Relaxed surfaces of Co2Te8Al3 (P-3m1)

Miller indices refer to the conventional cell with roughly a = 7.8 Å, c = 13.8 Å. A slab's termination, or an adsorbate's site, needn't be the most stable one. Unless it was free, the lattice is the bulk crystal's, which may come from another functional.

A (0001) slab (6 Al, 4 Co and 16 Te atoms), relaxed in r2SCAN+rVV10:
26
Lattice="8.0439 0 0 -4.022 6.9662 0 0 0 24.0616" pbc="T T F"
Te 4.022 2.322 7.072
Te 0 2.582 7.494
Te -1.786 5.675 7.494
Te 1.786 5.675 7.494
Al 1.952 1.127 8.181
Al 6.092 1.127 8.181
Al 4.022 4.712 8.181
Te 0 4.644 10.723
Te 2.058 1.188 10.856
Te 5.986 1.188 10.856
Te 4.022 4.59 10.856
Co 0 0 12.031
Co 4.022 0 12.031
Co -2.011 3.483 12.031
Co 2.011 3.483 12.031
Te 0 2.376 13.206
Te -1.964 5.778 13.206
Te 1.964 5.778 13.206
Te 4.022 2.322 13.338
Al 0 2.254 15.881
Al -2.07 5.839 15.881
Al 2.07 5.839 15.881
Te 2.236 1.291 16.567
Te 5.808 1.291 16.567
Te 4.022 4.385 16.567
Te 0 4.644 16.99
